Relaxed structures: GaAs0.3125Sb0.6875/In0.25Al0.6875Ga0.0625As on In0.232Ga0.768As(001)

Each layer is strained to the substrate's lattice, and an alloy is one quasirandom cell.

Bulk In0.25Al0.6875Ga0.0625As, strained in its (001) plane (11 Al, 16 As, 1 Ga and 4 In atoms), relaxed in r2SCAN+rVV10:
32
Lattice="8.1346 0 0 0 8.1346 0 0 0 11.5602" pbc="T T T"
Al 4.083 4.083 0.704
In 8.114 4.082 0.702
Al 4.082 8.121 0.698
In 8.112 8.12 0.7
As 2.136 8.035 2.145
As 5.987 0.002 2.232
As 2.129 4.167 2.167
As 6.001 4.066 2.254
In 2.079 2.021 3.638
Al 6.052 2.021 3.639
Al 2.077 6.115 3.639
Al 6.055 6.115 3.638
As 0 6.199 4.973
As 8.037 1.937 5.058
As 4.066 6.101 5.105
As 4.166 2.036 5.191
Al 4.082 4.083 6.531
In 8.119 4.087 6.526
Al 4.082 8.12 6.529
Al 8.12 8.118 6.52
As 2.047 8.13 7.92
As 6.09 8.121 7.946
As 2.14 4.069 8.006
As 5.991 4.076 8.033
Ga 2.085 2.015 9.366
Al 6.057 2.014 9.367
Al 2.087 6.117 9.367
Al 6.058 6.117 9.368
As 8.131 6.1 10.637
As 0 2.034 10.665
As 4.083 6.112 10.837
As 4.075 2.023 10.86

A superlattice of the two layers (16 Al, 33 As, 25 Ga, 7 In and 15 Sb atoms), relaxed in r2SCAN:
96
Lattice="8.1346 0 0 0 8.1346 0 0 0 35.8184" pbc="T T T"
Ga 8.114 4.117 0.71
Ga 4.083 4.084 0.807
Ga 0.047 8.081 0.83
Ga 4.006 8.108 0.922
Sb 1.997 4.081 2.325
As 1.995 8.099 2.344
Sb 6.134 4.117 2.378
Sb 6.127 8.09 2.443
Ga 1.942 1.94 3.797
Ga 6.217 2.065 3.936
Ga 2.017 6.17 3.894
Ga 6.105 6.074 4.071
As 0.054 2.041 5.366
Sb 4.036 2.04 5.351
As 0.045 6.095 5.392
As 4.014 6.088 5.383
Ga 0.017 0.005 6.748
Ga 0.092 4.068 6.824
Ga 4.059 8.045 6.823
Ga 3.959 4.147 6.897
As 2.008 4.085 8.37
Sb 6.111 4.082 8.396
Sb 2.017 8.129 8.386
Sb 6.124 8.121 8.368
Ga 2.024 2.141 9.862
Ga 2.012 6.006 9.881
Ga 6.104 2.012 9.981
Ga 6.122 6.125 10.003
Sb 4.021 2.03 11.52
Sb 4.025 6.106 11.526
Sb 0.04 2.029 11.553
Sb 0.043 6.106 11.556
Ga 4.07 4.063 13.104
Ga 8.131 4.078 13.131
Ga 3.935 0.005 13.166
Ga 0.124 8.12 13.194
Sb 2.043 4.077 14.703
Sb 6.09 4.077 14.706
As 2.042 8.116 14.728
Sb 6.086 8.132 14.653
Ga 1.996 1.948 16.193
Ga 6.155 2.021 16.265
Ga 6.056 6.122 16.298
Ga 2.071 6.175 16.263
As 0.024 2.012 17.63
As 8.129 6.126 17.587
Sb 4.056 2.028 17.808
As 4.071 6.117 17.772
In 8.131 4.093 19.207
In 8.104 8.113 19.249
Al 4.072 4.191 19.311
Al 4.088 8.02 19.308
As 2.104 4.193 20.747
As 2.119 8.01 20.723
As 6.031 4.089 20.808
As 6.004 8.117 20.819
In 2.084 2.021 22.191
Al 6.054 2.029 22.196
Al 2.058 6.118 22.243
Al 6.079 6.109 22.234
As 8.04 1.939 23.622
As 0.001 6.198 23.589
As 4.07 6.1 23.681
As 4.168 2.04 23.753
Al 4.083 4.081 25.107
In 8.122 4.074 25.118
Al 4.085 8.124 25.101
Al 8.12 8.13 25.107
As 2.052 8.133 26.502
As 6.088 8.126 26.525
As 2.148 4.068 26.591
As 5.987 4.072 26.617
Al 6.058 6.119 27.947
Ga 2.091 2.016 27.954
Al 6.056 2.014 27.951
Al 2.09 6.117 27.952
As 0 2.036 29.247
As 8.13 6.096 29.218
As 4.089 6.116 29.427
As 4.081 2.018 29.451
Al 4.092 4.079 30.848
In 8.113 8.12 30.838
In 8.103 4.081 30.853
Al 4.084 8.122 30.859
As 2.134 4.162 32.297
As 2.128 8.04 32.296
As 6.001 0.005 32.386
As 5.993 4.058 32.422
In 2.063 2.031 33.788
Al 6.064 2.007 33.817
Al 2.078 6.105 33.767
Al 6.056 6.122 33.791
As 0.011 6.127 35.115
As 4.055 6.125 35.241
As 4.148 2.001 35.338
As 8.048 2.007 35.261
